Relaxed structures from a DFT study of the aqueous equilibrium [Se(OH)3]⁺ ⇌ [SeO(OH)2] + H⁺

They can include metastable forms and fragments. Learned potentials proposed many of the starting structures.

A dissolved species (5 H, 4 O and 1 Se atoms, charge +1, singlet), relaxed in B3LYP-D4 in a continuum of water:
10
pbc="F F F"
Se -0.74 -0.398 0.001
O 0.571 -1.416 -0.545
O -1.554 -1.822 0.617
O -0.128 0.093 1.578
O 1.008 1.254 -1.013
H 0.153 1.03 1.539
H 0.553 1.857 -1.624
H -2.492 -1.607 0.796
H 1.206 -0.82 -0.999
H 1.424 1.83 -0.351

A dissolved species (3 H, 3 O and 1 Se atoms, charge +1, singlet), relaxed in B3LYP-D4 in a continuum of water:
7
pbc="F F F"
Se -0.893 -0.584 -0.144
O -1.133 1.048 0.416
O 0.101 -0.347 -1.557
O 0.257 -1.203 1.01
H -0.289 1.531 0.553
H 0.905 0.186 -1.37
H 1.051 -0.631 1.092

A dissolved species (5 H, 4 O and 1 Se atoms, charge +1, singlet), relaxed in B3LYP-D4 in a continuum of water:
10
pbc="F F F"
Se -0.854 -0.333 -0.07
O 0.484 -1.41 -0.447
O -1.853 -1.589 0.605
O -0.32 0.279 1.494
O 0.871 1.248 -1.142
H 0.079 1.167 1.387
H 1.447 1.719 -0.516
H -1.374 -2.135 1.265
H 1.135 -0.891 -0.965
H 0.386 1.946 -1.612

A dissolved species (3 H, 3 O and 1 Se atoms, charge +1, singlet), relaxed in B3LYP-D4 in a continuum of water:
7
pbc="F F F"
Se -0.107 -0.016 -0.579
O 0.214 1.335 0.493
O 1.033 -1.167 0.065
O -1.361 -0.724 0.392
H 0.592 2.079 -0.023
H 1.862 -1.133 -0.458
H -2.233 -0.375 0.11

A dissolved species with 12 outer waters (29 H, 16 O and 1 Se atoms, charge +1, singlet), relaxed in B3LYP-D4 in a continuum of water:
46
pbc="F F F"
Se -1.996 -0.436 0.145
O -0.801 -1.598 -0.305
O -3.299 -1.597 0.048
O -1.797 -0.519 1.877
O 0.138 1.279 0.298
H -1.445 0.372 2.295
H 0.601 1.497 -0.548
H -4.19 -1.164 0.314
H -0.214 -1.284 -1.13
H -0.14 2.12 0.692
O -1.006 1.575 3.065
H -0.133 1.366 3.5
H -1.625 1.749 3.791
O 3.918 0.749 -0.458
H 4.509 1.465 -0.181
H 3.402 0.51 0.353
O 1.994 3.407 -3.811
H 1.276 4.06 -3.791
H 1.988 3.068 -4.72
O 1.415 0.948 4.073
H 1.798 0.567 3.241
H 1.367 0.205 4.695
O 0.66 -1.013 -2.25
H 1.025 -0.086 -2.22
H 0.181 -1.114 -3.112
O -0.73 -1.377 -4.558
H -0.187 -1.336 -5.362
H -1.411 -0.698 -4.689
O 2.222 0.093 1.615
H 1.451 0.534 1.178
H 2.036 -0.873 1.502
O -4.317 -0.485 3.301
H -4.324 0.352 3.792
H -3.43 -0.526 2.889
O -5.543 -0.617 0.883
H -5.248 -0.462 1.816
H -5.761 0.26 0.529
O 1.694 1.431 -1.911
H 1.807 2.132 -2.595
H 2.573 1.286 -1.481
O 2.709 -2.672 -1.385
H 2.662 -3.539 -1.814
H 2.004 -2.134 -1.814
O 1.534 -2.521 1.127
H 2.006 -2.669 0.272
H 0.625 -2.304 0.844

A dissolved species with 12 outer waters (27 H, 15 O and 1 Se atoms, charge +1, singlet), relaxed in B3LYP-D4 in a continuum of water:
43
pbc="F F F"
Se 1.534 0.045 -2.008
O 1.426 1.624 -2.696
O 3.255 -0.002 -2.053
O 1.377 0.43 -0.309
H 0.413 1.867 -2.937
H 3.607 -0.993 -2.001
H 0.373 0.357 -0.017
O -2.603 1.734 -1.191
H -2.784 2.4 -0.474
H -3.469 1.385 -1.453
O -0.876 0.366 4.651
H -1.732 0.079 5.003
H -0.476 -0.444 4.246
O -2.939 3.335 0.97
H -2.67 4.262 0.883
H -2.297 2.939 1.603
O 3.135 -3.469 0.295
H 2.32 -3.962 0.115
H 2.853 -2.694 0.853
O -1.022 2.043 2.542
H -0.192 2.543 2.566
H -1.014 1.475 3.36
O -1.522 -2.237 1.411
H -1.396 -1.35 0.993
H -1.217 -2.875 0.749
O 2.479 -1.268 1.724
H 1.717 -1.431 2.328
H 2.136 -0.664 1.036
O -1.017 0.289 0.483
H -1.029 0.914 1.257
H -1.622 0.702 -0.184
O -0.913 2.264 -3.283
H -1.537 2.106 -2.531
H -1.235 1.698 -4.028
O 0.285 -1.779 3.378
H -0.383 -2.057 2.696
H 0.427 -2.558 3.938
O -1.743 0.715 -5.387
H -1.04 0.111 -5.675
H -2.486 0.133 -5.162
O 4.173 -2.344 -1.902
H 3.933 -2.877 -2.676
H 3.772 -2.811 -1.113

A dissolved species with 12 outer waters (27 H, 15 O and 1 Se atoms, charge +1, singlet), relaxed in B3LYP-D4 in a continuum of water:
43
pbc="F F F"
Se -0.047 1.586 -2.211
O 0.447 1.917 -0.578
O 0.112 -0.166 -2.246
O -1.738 1.695 -2.022
H 1.464 1.606 -0.408
H 1.104 -0.459 -2.145
H -2.133 1.175 -1.153
O 1.797 -3.448 -0.886
H 2.154 -3.675 -0.013
H 0.862 -3.175 -0.72
O -0.698 -0.581 1.575
H 0.157 -0.142 1.443
H -1.319 -0.113 0.966
O -3.941 1.797 1.882
H -3.231 1.649 2.551
H -3.997 2.759 1.777
O 2.369 0.975 2.56
H 1.59 1.588 2.528
H 2.03 0.153 2.945
O -3.509 -1.961 -0.709
H -2.573 -2.269 -0.748
H -3.852 -2.074 -1.609
O 2.761 1.13 -0.116
H 2.716 0.92 0.853
H 2.795 0.277 -0.612
O 0.244 2.71 2.237
H -0.497 2.275 2.713
H 0.073 2.537 1.293
O 4.187 -1.108 -3.957
H 3.727 -1.015 -4.806
H 4.832 -0.382 -3.95
O -1.764 1.173 3.456
H -1.754 0.953 4.4
H -1.393 0.391 2.984
O 2.491 -0.994 -1.821
H 3.102 -1.047 -2.598
H 2.358 -1.918 -1.483
O -0.746 -2.363 -0.608
H -0.676 -1.92 0.267
H -0.561 -1.629 -1.231
O -2.635 0.501 -0.061
H -3.102 -0.341 -0.314
H -3.208 1.015 0.573
